Relaxed surfaces of Ag2GeTe3 (Imm2)

Miller indices refer to the conventional cell with roughly a = 4.6 Å, b = 13.4 Å, c = 6.3 Å. A slab's termination, or an adsorbate's site, needn't be the most stable one. Unless it was free, the lattice is the bulk crystal's, which may come from another functional.

A (101) slab (6 Ag, 3 Ge and 9 Te atoms), relaxed in r2SCAN with the first 6 atoms held:
18
Lattice="7.6747 0 0 -3.7276 6.7086 0 0 0 22.7341" pbc="T T F"
Ag 5.133 4.467 10.859
Ag 1.412 6.657 10.859
Ge 1.227 2.086 10.958
Te 6.452 2.19 11.766
Te -1.219 6.704 11.766
Te 2.537 4.313 11.875
Ge 0.102 0.173 6.921
Ag 3.975 2.387 7.927
Ag 0.155 4.634 7.927
Te 5.397 0.122 8.093
Te -2.515 4.777 8.093
Te 1.299 2.208 8.313
Ag 6.317 1.984 14.545
Ag -1.334 6.485 14.545
Ge 2.456 4.174 14.566
Te 3.694 2.061 15.426
Te 0.007 4.23 15.426
Te 3.693 6.277 15.425

A (101) slab (6 Ag, 3 Ge and 9 Te atoms), relaxed in r2SCAN with the first 9 atoms held:
18
Lattice="7.6747 0 0 -3.7276 6.7086 0 0 0 22.7341" pbc="T T F"
Ge 0.102 0.173 5.671
Ag 3.975 2.387 6.677
Ag 0.155 4.634 6.677
Te 5.397 0.122 6.843
Te -2.515 4.777 6.843
Te 1.299 2.208 7.063
Ag 5.133 4.467 9.609
Ag 1.412 6.657 9.609
Ge 1.227 2.086 9.708
Te 6.445 2.205 10.542
Te 2.52 4.282 10.542
Te -1.203 6.705 10.542
Ag 6.326 2.002 13.316
Ge 2.463 4.187 13.255
Ag -1.323 6.502 13.316
Te 3.696 2.091 14.165
Te 0.032 4.246 14.165
Te 3.694 6.278 14.15

A (101) slab with H added as an adsorbate (6 Ag, 3 Ge, 1 H and 9 Te atoms), relaxed in r2SCAN with the first 9 atoms held:
19
Lattice="7.6747 0 0 -3.7276 6.7086 0 0 0 22.7341" pbc="T T F"
Ge 0.102 0.173 5.671
Ag 3.975 2.387 6.677
Ag 0.155 4.634 6.677
Te 5.397 0.122 6.843
Te -2.515 4.777 6.843
Te 1.299 2.208 7.063
Ag 5.133 4.467 9.609
Ag 1.412 6.657 9.609
Ge 1.227 2.086 9.708
Te 2.527 0.007 10.542
Te -1.221 2.212 10.542
Te 2.524 4.291 10.579
Ag 6.27 2.307 13.309
Ge 2.423 4.119 13.277
Ag -1.028 6.601 13.309
Te 3.769 6.406 13.805
Te 3.74 2.212 14.362
Te 0.117 4.344 14.362
H 3.595 6.11 15.434

A (101) slab with CH3 added as an adsorbate (6 Ag, 1 C, 3 Ge, 3 H and 9 Te atoms), relaxed in r2SCAN with the first 9 atoms held:
22
Lattice="7.6747 0 0 -3.7276 6.7086 0 0 0 22.7341" pbc="T T F"
Ge 0.102 0.173 5.671
Ag 3.975 2.387 6.677
Ag 0.155 4.634 6.677
Te 5.397 0.122 6.843
Te -2.515 4.777 6.843
Te 1.299 2.208 7.063
Ag 5.133 4.467 9.609
Ag 1.412 6.657 9.609
Ge 1.227 2.086 9.708
Te 2.527 0.008 10.539
Te -1.221 2.214 10.54
Te 2.524 4.29 10.578
Ag 6.285 2.266 13.317
Ge 2.436 4.148 13.27
Ag -1.072 6.598 13.316
Te 3.771 6.414 13.837
Te 0.115 4.343 14.349
Te 3.735 2.213 14.35
C 3.613 6.128 15.968
H 4.114 5.201 16.229
H 2.561 6.099 16.236
H 0.163 0.272 16.422
